Relaxed point defects in CoRuSi2 (P21)

Each is one defect in a periodic cell, named by the atoms that it adds and removes. Nearby atoms may have rearranged, and its site needn't be the most stable one. Unless it was free, the lattice is the bulk crystal's, which may come from another functional.

One Co vacancy (Co31Ru32Si64, net moment 1.9 μB), relaxed in r2SCAN:
127
Lattice="-4.5741 9.1697 4.5536 0 -18.3395 0 9.1736 0 9.1965" pbc="T T T"
Ru 1.635 -14.366 1.74
Ru 1.641 -9.786 1.73
Ru 1.628 -5.218 1.743
Ru 1.614 -0.645 1.75
Si 0.687 -16.803 1.928
Si 0.703 -12.171 1.874
Si 0.71 -7.593 1.861
Si 0.695 -3.013 1.87
Si -0.689 -14.493 2.735
Si -0.697 -9.884 2.704
Si -0.7 -5.303 2.709
Ru -1.628 -12.09 2.841
Ru -1.629 -7.506 2.838
Ru -1.63 -2.916 2.832
Si -0.644 -0.674 2.795
Ru -1.604 1.629 2.843
Co -3.953 -8.547 4.05
Co -3.96 -3.958 4.045
Co -3.956 0.634 4.041
Co -3.958 5.208 4.045
Co 0.629 -13.106 4.078
Si -3.067 -10.733 4.131
Si 1.503 -10.72 4.15
Co 0.624 -8.535 4.067
Si -3.067 -6.154 4.142
Si 1.504 -6.138 4.149
Co 0.618 -3.948 4.073
Si -3.068 -1.556 4.122
Si 1.443 -1.484 4.109
Si -3.048 3.012 4.132
Si 1.48 -15.322 4.152
Si 3.084 -13.017 5.016
Si -1.504 -8.434 5.02
Si 3.087 -8.434 5.024
Si -1.507 -3.847 4.995
Si 3.07 -3.831 5.023
Si -1.385 0.669 4.97
Si 3.054 0.752 5.002
Si -1.497 5.313 5.01
Co 3.971 -15.405 5.107
Co -0.61 -10.823 5.086
Co 3.968 -10.828 5.108
Co -0.611 -6.237 5.071
Co 3.965 -6.239 5.104
Co -0.637 -1.653 5.06
Co 3.965 -1.65 5.104
Co -0.604 2.926 5.106
Ru 6.225 -14.375 6.338
Ru 1.639 -9.785 6.314
Ru 6.221 -9.792 6.337
Ru 1.64 -5.199 6.314
Ru 6.221 -5.207 6.336
Ru 1.635 -0.594 6.298
Ru 6.221 -0.62 6.336
Ru 1.646 3.972 6.312
Si 0.704 -7.581 6.444
Si 0.711 -2.982 6.436
Si 5.285 -16.761 6.469
Si 0.702 -12.168 6.454
Si 5.289 -12.175 6.472
Si 5.288 -7.589 6.471
Si 5.285 -3.003 6.47
Si 0.71 1.591 6.452
Si 3.889 -14.464 7.3
Si -0.718 -9.864 7.283
Si 3.885 -9.882 7.302
Si -0.695 -5.285 7.271
Si 3.885 -5.294 7.3
Si -0.684 -0.699 7.252
Si 3.879 -0.706 7.294
Si -0.698 3.883 7.271
Ru 2.951 -12.083 7.439
Ru -1.632 -7.475 7.418
Ru 2.953 -7.497 7.436
Ru -1.622 -2.894 7.41
Ru 2.955 -2.913 7.436
Ru -1.624 1.675 7.419
Ru 2.955 1.676 7.441
Ru -1.636 6.263 7.418
Co 0.619 -8.525 8.638
Co 0.627 -3.944 8.637
Co 0.629 0.631 8.639
Co 0.62 5.223 8.643
Co 5.212 -13.123 8.672
Si 1.506 -10.719 8.723
Si 6.093 -10.728 8.748
Co 5.209 -8.536 8.669
Si 1.511 -6.136 8.724
Si 6.094 -6.142 8.749
Co 5.211 -3.952 8.67
Si 1.513 -1.554 8.722
Co 5.209 0.632 8.668
Si 1.507 3.031 8.724
Si 6.099 -15.316 8.755
Si 6.099 -1.556 8.753
Si 7.677 -13.026 9.63
Si 3.087 -8.433 9.6
Si 7.676 -8.436 9.625
Si 3.09 -3.848 9.601
Si 7.673 -3.848 9.628
Si 3.091 0.738 9.603
Si 7.681 0.718 9.626
Si 3.088 5.321 9.602
Co 8.563 -15.43 9.716
Co 3.976 -10.831 9.685
Co 8.556 -10.829 9.7
Co 3.976 -6.246 9.685
Co 8.553 -6.244 9.699
Co 3.978 -1.659 9.684
Co 8.55 -1.659 9.702
Co 3.979 2.927 9.687
Ru 6.229 -9.795 10.912
Ru 6.228 -5.21 10.915
Ru 6.232 -0.621 10.917
Ru 6.236 3.955 10.923
Si 5.301 -3.002 11.05
Si 5.299 -12.18 11.051
Si 5.298 -7.591 11.052
Si 5.306 1.583 11.055
Si 3.895 -9.886 11.88
Si 3.896 -5.301 11.88
Si 3.897 -0.713 11.876
Si 3.896 3.869 11.881
Ru 2.963 -7.502 12.016
Ru 2.962 -2.916 12.015
Ru 2.96 1.668 12.012
Ru 2.96 6.253 12.011
